Relaxed structures from a DFT study of W on Zr's site in HfZrO4 (P-1)

They can include metastable forms and reference structures, such as a clean host or a free molecule. Learned potentials proposed many of the starting structures, and made any amorphous part.

A periodic cell (Hf12O48WZr11, charge -1, net moment 1 μB), relaxed in HSE06:
72
Lattice="-6.0065 5.1987 -5.2178 -6.0416 -5.2094 -5.2139 -3.3502 0.0228 10.493" pbc="T T T"
O -8.57 -0.853 -6.989
W -10.341 0.243 -6.787
Hf -7.386 -2.367 -6.31
Hf -7.379 2.795 -6.285
O -9.054 1.729 -5.999
O -10.892 -1.277 -5.288
O -6.27 -3.938 -5.128
O -11.386 1.249 -5.1
O -6.234 1.259 -5.088
O -8.084 -1.753 -4.389
O -8.083 3.461 -4.402
Hf -9.829 -2.812 -4.107
Hf -9.785 2.361 -4.136
Zr -12.026 -0.222 -3.678
Zr -6.909 -0.228 -3.681
O -8.615 0.865 -3.37
O -10.46 -1.346 -2.68
O -5.325 -1.332 -2.718
O -5.274 3.83 -2.694
O -5.969 -3.828 -2.561
O -10.931 1.335 -2.457
O -5.803 1.348 -2.471
O -12.787 -0.884 -1.775
O -7.636 -0.884 -1.773
O -2.503 -0.856 -1.801
O -7.64 4.315 -1.797
Zr -14.506 0.228 -1.472
Zr -9.344 0.225 -1.47
Zr -4.229 0.222 -1.505
Hf -6.427 -2.414 -1.081
Hf -6.414 2.855 -1.063
O -8.19 -3.479 -0.768
O -8.161 1.735 -0.76
O -3.053 1.738 -0.799
O -10.029 -1.262 -0.067
O -4.889 -1.271 -0.102
O -5.359 1.271 0.144
O -10.493 1.275 0.174
O -12.351 -1.706 0.849
O -7.209 -1.724 0.828
O -7.198 3.496 0.823
Hf -8.934 -2.811 1.121
Hf -8.915 2.397 1.126
Zr -6.017 -0.228 1.546
Zr -11.174 -0.205 1.613
Zr -0.848 -0.213 1.555
O -2.633 0.852 1.805
O -7.742 -4.305 1.852
O -12.933 0.87 1.907
O -7.732 0.89 1.853
O -4.458 -1.35 2.513
O -9.597 -1.326 2.542
O -9.559 3.876 2.529
O -10.063 -3.834 2.766
O -10.045 1.364 2.78
O -4.925 1.356 2.761
O -6.769 -0.883 3.453
Zr -3.336 0.229 3.706
Zr -8.474 0.242 3.754
Hf -5.574 -2.386 4.17
Hf -5.556 2.838 4.172
O -7.283 -3.488 4.491
O -7.271 1.733 4.472
O -4.009 -1.262 5.129
O -9.13 -1.253 5.158
O -9.108 3.951 5.167
O -4.465 1.28 5.374
O -6.318 -1.725 6.075
Hf -8.07 -2.798 6.372
Hf -8.032 2.407 6.37
Zr -5.131 -0.209 6.784
O -6.842 0.895 7.078

A periodic cell (Hf12O48WZr11, charge -2), relaxed in HSE06:
72
Lattice="-6.0065 5.1987 -5.2178 -6.0416 -5.2094 -5.2139 -3.3502 0.0228 10.493" pbc="T T T"
O -8.617 -0.879 -7.008
W -10.467 0.196 -6.803
Hf -7.409 -2.369 -6.308
Hf -7.415 2.792 -6.284
O -9.097 1.736 -6.02
O -10.817 -1.334 -5.223
O -6.26 -3.947 -5.15
O -6.253 1.249 -5.101
O -11.441 1.296 -5.055
O -8.073 -1.771 -4.382
O -8.089 3.463 -4.421
Hf -9.776 2.343 -4.157
Hf -9.827 -2.826 -4.095
Zr -12.016 -0.216 -3.685
Zr -6.912 -0.237 -3.672
Zr -6.815 4.983 -3.627
O -8.612 0.86 -3.37
O -10.458 -1.354 -2.657
O -5.31 -1.333 -2.725
O -5.252 3.745 -2.698
O -6.034 -3.775 -2.601
O -5.81 1.318 -2.476
O -10.918 1.323 -2.447
O -12.795 -0.894 -1.787
O -7.633 -0.894 -1.776
O -2.514 -0.863 -1.824
O -7.709 4.254 -1.846
Zr -14.515 0.222 -1.478
Zr -9.328 0.227 -1.458
Zr -4.243 0.221 -1.506
Hf -6.428 -2.43 -1.072
Hf -6.366 2.918 -1.049
O -8.197 -3.496 -0.765
O -8.151 1.734 -0.754
O -3.05 1.718 -0.796
O -10.039 -1.257 -0.061
O -4.899 -1.269 -0.106
O -5.361 1.259 0.143
O -10.498 1.283 0.175
O -12.366 -1.71 0.834
O -7.243 -1.701 0.822
O -7.211 3.536 0.807
Hf -8.945 -2.812 1.115
Hf -8.912 2.399 1.106
Zr -6.027 -0.232 1.531
Zr -11.226 -0.198 1.623
O -2.633 0.828 1.801
O -7.747 -4.296 1.856
O -12.965 0.883 1.886
O -7.736 0.906 1.854
O -4.488 -1.364 2.498
O -9.625 -1.325 2.543
O -9.567 3.878 2.514
O -10.075 -3.833 2.759
O -10.057 1.362 2.776
O -4.935 1.35 2.756
O -6.787 -0.893 3.438
Zr -8.485 0.24 3.739
Zr -3.331 0.214 3.684
Hf -5.581 -2.386 4.157
Hf -5.556 2.84 4.173
O -7.282 -3.49 4.472
O -7.273 1.716 4.459
O -9.144 -1.25 5.146
O -4.021 -1.264 5.118
O -9.104 3.943 5.157
O -4.475 1.282 5.371
O -6.332 -1.713 6.054
Hf -8.077 -2.797 6.346
Hf -8.046 2.382 6.35
Zr -5.139 -0.208 6.772
O -6.843 0.897 7.075

A periodic cell (Hf12O48WZr11, charge +2), relaxed in DD-RSH-CAM:
72
Lattice="-6.0065 5.1987 -5.2178 -6.0416 -5.2094 -5.2139 -3.3502 0.0228 10.493" pbc="T T T"
O -8.745 -0.838 -6.987
W -10.25 0.253 -6.713
Hf -7.369 -2.416 -6.273
O -9.13 1.56 -6.063
O -10.871 -1.121 -5.479
O -11.31 1.244 -5.12
O -6.251 1.271 -5.104
O -6.273 -3.914 -5.047
O -8.129 3.458 -4.486
O -8.122 -1.697 -4.441
Hf -9.79 -2.84 -4.088
Hf -9.838 2.41 -4.07
Zr -12.073 -0.201 -3.654
Zr -6.934 -0.21 -3.693
O -8.624 0.92 -3.384
O -10.503 -1.341 -2.753
O -5.391 -1.373 -2.719
O -5.283 3.93 -2.725
O -10.938 1.361 -2.461
O -5.784 1.361 -2.485
O -5.707 -3.944 -2.348
O -7.664 4.265 -1.865
O -12.8 -0.9 -1.796
O -7.685 -0.895 -1.817
O -2.554 -0.949 -1.837
Zr -14.478 0.234 -1.453
Zr -9.361 0.231 -1.498
Zr -4.221 0.22 -1.509
Hf -6.458 2.818 -1.095
Hf -6.503 -2.354 -1.039
O -8.157 1.717 -0.758
O -3.019 1.7 -0.762
O -8.163 -3.514 -0.719
O -10.047 -1.26 -0.098
O -4.92 -1.265 -0.096
O -5.331 1.322 0.15
O -10.481 1.277 0.172
O -12.357 -1.683 0.839
O -7.241 -1.687 0.809
O -7.156 3.511 0.775
Hf -8.953 -2.806 1.137
Hf -8.899 2.403 1.11
Zr -0.922 -0.262 1.506
Zr -11.165 -0.194 1.537
Zr -6.039 -0.192 1.557
O -7.73 -4.268 1.896
O -7.731 0.922 1.882
O -2.555 0.925 1.867
O -12.935 0.856 1.986
O -4.469 -1.331 2.515
O -9.569 3.863 2.539
O -9.721 -1.328 2.556
O -10.042 -3.858 2.814
O -10.065 1.346 2.777
O -4.882 1.34 2.779
O -6.798 -0.903 3.421
Zr -3.33 0.226 3.746
Zr -8.47 0.243 3.757
Hf -5.59 -2.369 4.177
Hf -10.652 2.839 4.156
Hf -5.564 2.824 4.163
O -7.269 -3.515 4.544
O -7.271 1.719 4.502
O -4.02 -1.261 5.136
O -9.151 3.946 5.145
O -9.145 -1.263 5.15
O -4.451 1.287 5.398
O -6.337 -1.706 6.056
Hf -8.045 -2.766 6.36
Hf -8.004 2.405 6.363
Zr -5.136 -0.206 6.79
O -6.827 0.912 7.116

A periodic cell (Hf12O48WZr11, charge +1, net moment 1 μB), relaxed in DD-RSH-CAM:
72
Lattice="-6.0065 5.1987 -5.2178 -6.0416 -5.2094 -5.2139 -3.3502 0.0228 10.493" pbc="T T T"
O -8.703 -0.913 -7.015
W -10.24 0.255 -6.737
Hf -7.385 -2.403 -6.29
Hf -7.33 2.807 -6.323
O -9.118 1.62 -6.02
O -10.856 -1.222 -5.397
O -6.259 -3.927 -5.064
O -11.329 1.232 -5.126
O -6.245 1.266 -5.093
O -8.119 3.471 -4.464
O -8.113 -1.707 -4.435
Hf -9.81 -2.822 -4.106
Hf -9.823 2.389 -4.095
Zr -12.05 -0.217 -3.67
Zr -6.929 -0.218 -3.694
O -8.613 0.912 -3.369
O -5.379 -1.36 -2.727
O -10.494 -1.341 -2.725
O -5.299 3.914 -2.715
O -10.927 1.352 -2.463
O -5.777 1.361 -2.477
O -5.738 -3.912 -2.415
O -12.802 -0.91 -1.803
O -7.674 -0.901 -1.814
O -2.552 -0.946 -1.843
O -7.659 4.276 -1.847
Zr -14.479 0.225 -1.461
Zr -9.35 0.23 -1.487
Zr -4.221 0.218 -1.505
Hf -6.487 -2.377 -1.055
Hf -6.434 2.835 -1.08
O -3.01 1.672 -0.752
O -8.168 -3.511 -0.728
O -8.15 1.712 -0.748
O -10.043 -1.265 -0.09
O -4.918 -1.274 -0.106
O -5.337 1.294 0.15
O -10.478 1.273 0.176
O -12.364 -1.678 0.827
O -7.232 -1.7 0.807
O -7.174 3.513 0.783
Hf -8.941 -2.815 1.133
Hf -8.9 2.398 1.113
Zr -6.034 -0.207 1.548
Zr -0.911 -0.237 1.517
Zr -11.163 -0.209 1.56
O -7.723 -4.279 1.887
O -7.726 0.914 1.881
O -2.565 0.922 1.866
O -12.897 0.89 1.982
O -9.68 -1.33 2.544
O -4.469 -1.334 2.508
O -9.576 3.861 2.534
O -10.04 -3.858 2.804
O -10.051 1.341 2.786
O -4.891 1.343 2.771
O -6.795 -0.91 3.419
Zr -3.33 0.228 3.733
Zr -8.466 0.238 3.759
Hf -5.585 -2.375 4.173
Hf -5.561 2.827 4.165
O -7.265 -3.522 4.536
O -7.265 1.711 4.503
O -9.15 -1.264 5.144
O -4.02 -1.264 5.128
O -9.146 3.94 5.147
O -4.451 1.283 5.393
O -6.338 -1.699 6.045
Hf -8.048 -2.78 6.36
Hf -8.012 2.405 6.364
Zr -5.136 -0.212 6.786
O -6.821 0.919 7.116

A periodic cell (Hf12O48WZr11, net moment 2 μB), relaxed in DD-RSH-CAM:
72
Lattice="-6.0065 5.1987 -5.2178 -6.0416 -5.2094 -5.2139 -3.3502 0.0228 10.493" pbc="T T T"
O -8.613 -0.893 -7.019
W -10.285 0.208 -6.758
Hf -7.387 -2.383 -6.298
Hf -7.373 2.796 -6.303
O -9.061 1.684 -5.99
O -10.911 -1.266 -5.321
O -6.263 -3.929 -5.088
O -11.359 1.237 -5.13
O -6.234 1.268 -5.084
O -8.109 -1.718 -4.419
O -8.111 3.487 -4.436
Hf -9.828 -2.809 -4.109
Hf -9.805 2.368 -4.135
Zr -12.048 -0.218 -3.674
Zr -6.93 -0.22 -3.692
O -8.61 0.905 -3.355
O -10.492 -1.34 -2.701
O -5.365 -1.342 -2.729
O -5.315 3.891 -2.706
O -5.827 -3.873 -2.474
O -10.928 1.343 -2.464
O -5.789 1.362 -2.471
O -12.809 -0.907 -1.8
O -7.668 -0.899 -1.807
O -2.539 -0.899 -1.832
O -7.659 4.291 -1.829
Zr -14.495 0.226 -1.466
Zr -9.351 0.23 -1.481
Zr -4.228 0.228 -1.504
Hf -6.473 -2.393 -1.071
Hf -6.441 2.841 -1.063
O -3.03 1.701 -0.764
O -8.186 -3.499 -0.744
O -8.157 1.712 -0.74
O -10.045 -1.261 -0.082
O -4.919 -1.271 -0.115
O -10.484 1.281 0.175
O -5.347 1.278 0.153
O -12.368 -1.673 0.829
O -7.23 -1.704 0.807
O -7.207 3.517 0.798
Hf -8.938 -2.81 1.126
Hf -8.912 2.398 1.123
Zr -6.032 -0.22 1.545
Zr -0.902 -0.209 1.526
Zr -11.175 -0.197 1.585
O -2.595 0.906 1.847
O -7.732 -4.282 1.879
O -7.722 0.915 1.879
O -12.875 0.932 1.968
O -9.642 -1.323 2.536
O -4.474 -1.339 2.502
O -9.585 3.874 2.526
O -10.047 -3.844 2.791
O -10.033 1.354 2.789
O -4.903 1.351 2.771
O -6.791 -0.905 3.423
Zr -3.337 0.228 3.724
Zr -8.464 0.244 3.759
Hf -5.586 -2.378 4.167
Hf -5.563 2.836 4.172
O -7.273 -3.514 4.522
O -7.264 1.718 4.503
O -9.152 -1.255 5.145
O -4.026 -1.262 5.122
O -9.144 3.951 5.157
O -4.458 1.286 5.389
O -6.343 -1.688 6.042
Hf -8.053 -2.793 6.367
Hf -8.024 2.416 6.367
Zr -5.144 -0.205 6.783
O -6.831 0.926 7.11

A periodic cell (Hf12O48WZr11, charge -1, net moment 1 μB), relaxed in DD-RSH-CAM:
72
Lattice="-6.0065 5.1987 -5.2178 -6.0416 -5.2094 -5.2139 -3.3502 0.0228 10.493" pbc="T T T"
O -8.561 -0.873 -7.017
W -10.324 0.241 -6.782
Hf -7.386 -2.371 -6.308
Hf -7.379 2.799 -6.28
O -9.032 1.717 -5.968
O -10.919 -1.287 -5.289
O -6.254 -3.939 -5.123
O -11.378 1.254 -5.087
O -6.22 1.26 -5.077
O -8.098 -1.732 -4.41
O -8.095 3.487 -4.417
Hf -9.827 -2.811 -4.11
Hf -9.778 2.362 -4.135
Zr -12.034 -0.222 -3.679
Zr -6.918 -0.23 -3.682
O -8.598 0.889 -3.347
O -10.478 -1.345 -2.689
O -5.337 -1.333 -2.725
O -5.316 3.839 -2.71
O -5.96 -3.834 -2.562
O -5.785 1.344 -2.462
O -10.913 1.332 -2.447
O -12.802 -0.906 -1.796
O -7.648 -0.911 -1.8
O -2.52 -0.883 -1.828
O -7.655 4.296 -1.82
Zr -14.499 0.228 -1.47
Zr -9.335 0.22 -1.471
Zr -4.221 0.221 -1.5
Hf -6.432 -2.42 -1.077
Hf -6.428 2.851 -1.06
O -3.039 1.719 -0.778
O -8.177 -3.504 -0.749
O -8.15 1.708 -0.738
O -10.038 -1.266 -0.078
O -4.9 -1.276 -0.111
O -10.479 1.278 0.182
O -5.347 1.27 0.152
O -12.361 -1.686 0.833
O -7.222 -1.703 0.807
O -7.218 3.523 0.801
Hf -8.927 -2.812 1.118
Hf -8.909 2.397 1.124
Zr -6.026 -0.228 1.542
Zr -0.867 -0.204 1.543
Zr -11.179 -0.205 1.609
O -2.622 0.874 1.831
O -7.727 -4.284 1.876
O -12.913 0.896 1.922
O -7.717 0.913 1.878
O -9.606 -1.325 2.531
O -4.476 -1.346 2.505
O -9.576 3.88 2.518
O -10.047 -3.837 2.774
O -10.026 1.362 2.791
O -4.909 1.354 2.771
O -6.782 -0.903 3.428
Zr -3.332 0.228 3.713
Zr -8.463 0.241 3.757
Hf -5.58 -2.385 4.171
Hf -5.56 2.837 4.175
O -7.271 -3.506 4.506
O -7.259 1.713 4.494
O -4.022 -1.265 5.121
O -9.144 -1.254 5.15
O -9.121 3.951 5.16
O -4.453 1.282 5.383
O -6.335 -1.7 6.054
Hf -8.064 -2.804 6.368
Hf -8.026 2.409 6.369
Zr -5.138 -0.206 6.78
O -6.829 0.921 7.106

A periodic cell (Hf12O48WZr11, charge -2), relaxed in DD-RSH-CAM:
72
Lattice="-6.0065 5.1987 -5.2178 -6.0416 -5.2094 -5.2139 -3.3502 0.0228 10.493" pbc="T T T"
O -8.616 -0.903 -7.033
W -10.45 0.195 -6.795
Hf -7.407 -2.371 -6.31
Hf -7.412 2.798 -6.281
O -9.074 1.733 -5.992
O -10.852 -1.354 -5.226
O -6.244 -3.947 -5.145
O -6.239 1.25 -5.09
O -11.439 1.302 -5.04
O -8.087 -1.752 -4.403
O -8.099 3.486 -4.435
Hf -9.771 2.344 -4.157
Hf -9.828 -2.824 -4.095
Zr -12.024 -0.216 -3.685
Zr -6.915 -0.242 -3.673
O -8.596 0.879 -3.349
O -10.476 -1.35 -2.666
O -5.322 -1.333 -2.732
O -5.293 3.752 -2.712
O -6.026 -3.781 -2.605
O -5.793 1.313 -2.467
O -10.902 1.319 -2.437
O -7.714 4.246 -1.862
O -12.811 -0.913 -1.808
O -7.648 -0.917 -1.8
O -2.528 -0.884 -1.847
Zr -14.509 0.224 -1.477
Zr -9.324 0.222 -1.457
Zr -4.237 0.218 -1.503
Hf -6.431 -2.438 -1.073
Hf -6.381 2.908 -1.052
O -3.038 1.699 -0.775
O -8.186 -3.519 -0.746
O -8.143 1.713 -0.734
O -10.049 -1.262 -0.072
O -4.911 -1.272 -0.116
O -10.484 1.286 0.183
O -5.349 1.256 0.151
O -12.378 -1.691 0.816
O -7.255 -1.683 0.8
O -7.229 3.559 0.783
Hf -8.941 -2.811 1.115
Hf -8.909 2.398 1.108
Zr -6.033 -0.235 1.528
Zr -11.229 -0.197 1.623
Zr -0.823 -0.206 1.582
O -2.622 0.848 1.826
O -7.734 -4.277 1.878
O -12.941 0.908 1.896
O -7.721 0.925 1.876
O -4.501 -1.36 2.491
O -9.633 -1.324 2.534
O -9.58 3.883 2.504
O -10.059 -3.837 2.766
O -4.921 1.348 2.765
O -10.04 1.36 2.787
O -6.801 -0.912 3.414
Zr -8.479 0.239 3.743
Zr -3.331 0.217 3.689
Hf -5.585 -2.386 4.155
Hf -5.559 2.841 4.172
O -7.269 -3.507 4.487
O -7.261 1.697 4.481
O -9.155 -1.251 5.137
O -4.032 -1.266 5.108
O -9.114 3.943 5.153
O -4.465 1.284 5.381
O -6.344 -1.689 6.031
Hf -8.07 -2.801 6.346
Hf -8.04 2.383 6.353
Zr -5.144 -0.207 6.77
O -6.827 0.921 7.1

A periodic cell (Hf12O48WZr11, charge -2, net moment 2 μB), relaxed in DD-RSH-CAM:
72
Lattice="-6.0065 5.1987 -5.2178 -6.0416 -5.2094 -5.2139 -3.3502 0.0228 10.493" pbc="T T T"
O -8.522 -0.984 -7.079
W -10.141 0.1 -6.552
Hf -7.339 -2.424 -6.299
Hf -7.357 2.813 -6.257
O -9.005 1.671 -5.934
O -10.933 -1.371 -5.28
O -6.235 -3.975 -5.171
O -11.545 1.341 -5.19
O -6.215 1.256 -5.058
O -8.102 -1.728 -4.416
O -8.102 3.471 -4.415
Hf -9.835 2.278 -4.151
Hf -9.825 -2.827 -4.091
Zr -11.959 -0.18 -3.697
Zr -6.921 -0.229 -3.667
O -8.531 0.938 -3.29
O -6.073 -3.721 -2.681
O -10.424 -1.365 -2.658
O -5.308 -1.305 -2.722
O -5.35 3.854 -2.686
O -10.917 1.339 -2.423
O -5.767 1.347 -2.443
O -12.781 -0.913 -1.8
O -7.66 -0.885 -1.806
O -2.522 -0.901 -1.817
O -7.671 4.31 -1.806
Zr -14.46 0.223 -1.496
Zr -9.345 0.219 -1.469
Zr -4.229 0.216 -1.479
Hf -6.463 -2.417 -1.123
Hf -6.465 2.843 -1.059
O -8.246 -3.46 -0.78
O -3.017 1.696 -0.754
O -8.15 1.695 -0.708
O -10.061 -1.251 -0.065
O -4.909 -1.277 -0.113
O -5.342 1.248 0.164
O -10.472 1.299 0.201
O -12.387 -1.656 0.826
O -7.254 -1.669 0.789
O -7.216 3.514 0.794
Hf -8.929 -2.802 1.119
Hf -8.882 2.399 1.145
Zr -6.024 -0.251 1.537
Zr -0.887 -0.201 1.543
Zr -11.192 -0.189 1.603
O -2.655 0.839 1.82
O -7.716 -4.23 1.894
O -7.707 0.917 1.902
O -12.856 0.977 2.028
O -4.497 -1.363 2.518
O -9.588 -1.323 2.529
O -9.571 3.879 2.538
O -10.044 -3.847 2.767
O -4.924 1.349 2.78
O -10.017 1.357 2.823
O -6.796 -0.924 3.431
Zr -3.353 0.226 3.721
Zr -8.459 0.233 3.769
Hf -5.575 -2.379 4.192
Hf -5.559 2.843 4.175
O -7.258 1.71 4.516
O -7.239 -3.539 4.551
O -9.146 -1.269 5.147
O -4.021 -1.256 5.134
O -9.115 3.934 5.167
O -4.476 1.282 5.397
O -6.346 -1.671 6.052
Hf -8.063 -2.834 6.396
Hf -8.026 2.416 6.394
Zr -5.145 -0.208 6.792
O -6.811 0.943 7.128

A periodic cell (Hf12O48WZr11, charge -2, net moment 2 μB), relaxed in HSE06:
72
Lattice="-6.0065 5.1987 -5.2178 -6.0416 -5.2094 -5.2139 -3.3502 0.0228 10.493" pbc="T T T"
O -8.516 -0.954 -7.05
W -10.152 0.114 -6.543
Hf -7.338 -2.422 -6.3
Hf -7.352 2.81 -6.257
O -9.021 1.687 -5.963
O -10.922 -1.364 -5.277
O -6.248 -3.979 -5.175
O -11.564 1.329 -5.188
O -6.225 1.253 -5.068
O -8.089 -1.749 -4.393
O -8.094 3.448 -4.392
Hf -9.842 2.272 -4.158
Hf -9.826 -2.825 -4.091
Zr -11.957 -0.186 -3.696
Zr -6.913 -0.227 -3.664
O -8.548 0.912 -3.312
O -6.085 -3.723 -2.681
O -10.408 -1.36 -2.652
O -5.291 -1.312 -2.712
O -5.315 3.867 -2.669
O -5.782 1.352 -2.451
O -10.936 1.337 -2.435
O -12.765 -0.887 -1.778
O -7.639 -0.854 -1.775
O -2.506 -0.88 -1.793
O -7.655 4.335 -1.784
Zr -14.472 0.22 -1.499
Zr -9.348 0.223 -1.47
Zr -4.235 0.216 -1.482
Hf -6.459 -2.412 -1.122
Hf -6.458 2.847 -1.061
O -8.261 -3.438 -0.805
O -3.032 1.719 -0.778
O -8.164 1.725 -0.734
O -4.893 -1.276 -0.103
O -10.052 -1.244 -0.053
O -10.486 1.294 0.191
O -5.357 1.25 0.153
O -12.372 -1.675 0.846
O -7.24 -1.692 0.813
O -7.199 3.491 0.819
Hf -8.935 -2.804 1.119
Hf -8.887 2.399 1.146
Zr -6.014 -0.251 1.539
Zr -0.879 -0.21 1.544
Zr -11.186 -0.189 1.607
O -2.667 0.813 1.792
O -7.733 -4.261 1.868
O -7.723 0.892 1.875
O -12.876 0.952 2.015
O -4.474 -1.371 2.52
O -9.571 -1.326 2.537
O -9.555 3.874 2.545
O -10.064 -3.845 2.76
O -10.035 1.359 2.813
O -4.938 1.352 2.767
O -6.778 -0.899 3.455
Zr -3.361 0.224 3.717
Zr -8.468 0.232 3.767
Hf -5.569 -2.378 4.189
Hf -5.553 2.84 4.172
O -7.256 -3.519 4.529
O -7.273 1.732 4.49
O -4.006 -1.255 5.144
O -9.133 -1.27 5.159
O -9.103 3.938 5.177
O -4.488 1.279 5.383
O -6.33 -1.696 6.074
Hf -8.066 -2.831 6.396
Hf -8.031 2.417 6.394
Zr -5.138 -0.208 6.793
O -6.826 0.92 7.103
